Relaxed structures: P212121 BaSiO3(001) on P63/mmc Na3Sb(0001)

2 cells of BaSiO3(001) on 2 of Na3Sb(0001), with [010] along [11-20]; the film is strained by +0.4% and −5.0% in the plane and +2.4% along its normal. The learned potential PET-MAD placed the film on the substrate, for up to three pairs of terminations. DFT then relaxed up to 6 Å on each side of the interface, with the rest of the substrate held and the rest of the film rigid, and the same atoms of each slab alone.

The interface (12 Ba, 30 Na, 36 O, 10 Sb and 12 Si atoms), relaxed in r2SCAN+rVV10:
100
Lattice="5.2981 0 0 0 9.1766 0 0 0 53.76" pbc="T T F"
Na 0.008 3.063 6.565
Na 2.657 7.651 6.565
Sb 2.651 1.532 7.961
Sb 0.002 6.12 7.961
Na 0.004 0.002 8.121
Na 2.653 4.59 8.121
Na 0 3.057 9.629
Na 2.649 7.646 9.629
Na 2.649 1.529 11.15
Na 0 6.118 11.15
Na 0 0 12.717
Sb 0 3.059 12.717
Na 2.649 4.588 12.717
Sb 2.649 7.647 12.717
Na 2.649 1.529 14.285
Na 0 6.118 14.285
Na 0 3.059 15.863
Na 2.649 7.647 15.863
Na 0 0 17.431
Sb 2.649 1.529 17.431
Na 2.649 4.588 17.431
Sb 0 6.118 17.431
Na 0 3.059 18.998
Na 2.649 7.647 18.998
Na 2.649 1.529 20.577
Na 0 6.118 20.577
Na 0 0 22.144
Sb 0 3.059 22.144
Na 2.649 4.588 22.144
Sb 2.649 7.647 22.144
Na 2.649 1.512 23.727
Na 0.013 6.158 23.699
Na 0.014 3.09 25.22
Na 2.649 7.664 25.372
Na 5.206 0.055 26.63
Na 2.746 4.67 26.588
Sb 0.051 6.154 26.808
Sb 2.651 1.582 26.906
Na 0.432 3.348 28.193
Na 1.802 8.063 28.649
O 0.308 3.598 30.337
O 0.184 8.35 30.303
Ba 3.924 1.431 30.537
Ba 4.08 5.984 30.475
O 2.752 8.187 30.993
O 2.888 3.685 31.329
Si 1.269 8.576 31.435
Si 1.328 3.954 31.494
O 1.212 5.593 31.823
O 1.33 1.012 31.872
O 0.883 7.897 32.909
O 0.848 3.308 32.966
Si 0.742 1.673 33.284
Si 0.724 6.273 33.263
O 4.481 1.349 33.398
O 4.458 6.005 33.422
Ba 3.368 3.743 34.149
Ba 3.342 8.328 34.172
O 1.675 1.358 34.541
O 1.671 5.955 34.508
O 4.36 3.628 36.591
O 4.36 8.217 36.591
Ba 0.703 1.262 36.939
Ba 0.703 5.85 36.939
O 1.844 3.613 37.609
O 1.844 8.202 37.609
Si 3.393 3.32 37.821
Si 3.393 7.908 37.821
O 3.467 1.699 38.21
O 3.467 6.287 38.21
O 3.9 3.994 39.261
O 3.9 8.583 39.261
Si 3.971 1.029 39.653
Si 3.971 5.618 39.653
O 0.211 1.372 39.869
O 0.211 5.96 39.869
Ba 1.361 3.58 40.546
Ba 1.361 8.168 40.546
O 2.998 1.288 40.888
O 2.998 5.877 40.888
O 0.384 3.665 42.96
O 0.384 8.254 42.96
Ba 4.002 1.445 43.322
Ba 4.002 6.033 43.322
O 2.878 3.669 44.088
O 2.878 8.258 44.088
Si 1.313 3.978 44.217
Si 1.313 8.566 44.217
O 1.209 1.016 44.56
O 1.209 5.604 44.56
O 0.78 3.307 45.646
O 0.78 7.896 45.646
Si 0.736 1.669 46.041
Si 0.736 6.258 46.041
O 4.481 1.361 46.224
O 4.481 5.949 46.224
Ba 3.307 3.737 46.877
Ba 3.307 8.325 46.877
O 1.77 1.38 47.199
O 1.77 5.968 47.199

The strained slab of P212121 BaSiO3(001) alone (12 Ba, 36 O and 12 Si atoms), relaxed in r2SCAN+rVV10:
60
Lattice="5.2981 0 0 0 9.1766 0 0 0 30.24" pbc="T T F"
O 0.326 3.679 6.651
O 0.325 8.267 6.651
Ba 4.065 1.448 6.995
Ba 4.066 6.037 6.995
O 2.906 3.663 7.653
O 2.906 8.251 7.652
Si 1.348 3.969 7.82
Si 1.348 8.557 7.82
O 1.296 1.02 8.209
O 1.296 5.608 8.21
O 0.87 3.318 9.298
O 0.871 7.906 9.298
Si 0.761 1.69 9.639
Si 0.761 6.278 9.639
O 4.492 1.385 9.758
O 4.492 5.973 9.759
Ba 3.369 3.748 10.536
Ba 3.369 8.336 10.536
O 1.691 1.373 10.895
O 1.691 5.962 10.895
O 4.381 3.641 12.971
O 4.381 8.229 12.971
Ba 0.724 1.275 13.319
Ba 0.724 5.863 13.319
O 1.865 3.626 13.989
O 1.865 8.214 13.989
Si 3.414 3.333 14.201
Si 3.414 7.921 14.201
O 3.488 1.712 14.59
O 3.488 6.3 14.59
O 3.92 4.007 15.641
O 3.92 8.595 15.641
Si 3.991 1.042 16.033
Si 3.991 5.63 16.033
O 0.231 1.385 16.249
O 0.231 5.973 16.249
Ba 1.382 3.593 16.926
Ba 1.382 8.181 16.926
O 3.019 1.301 17.268
O 3.019 5.889 17.268
O 0.405 3.678 19.34
O 0.405 8.266 19.34
Ba 4.023 1.457 19.702
Ba 4.023 6.046 19.702
O 2.898 3.682 20.468
O 2.898 8.27 20.468
Si 1.334 3.991 20.597
Si 1.334 8.579 20.597
O 1.229 1.028 20.94
O 1.229 5.617 20.94
O 0.801 3.32 22.026
O 0.801 7.908 22.026
Si 0.757 1.682 22.421
Si 0.757 6.27 22.421
O 4.502 1.374 22.604
O 4.502 5.962 22.604
Ba 3.328 3.75 23.257
Ba 3.328 8.338 23.257
O 1.791 1.393 23.579
O 1.791 5.981 23.579
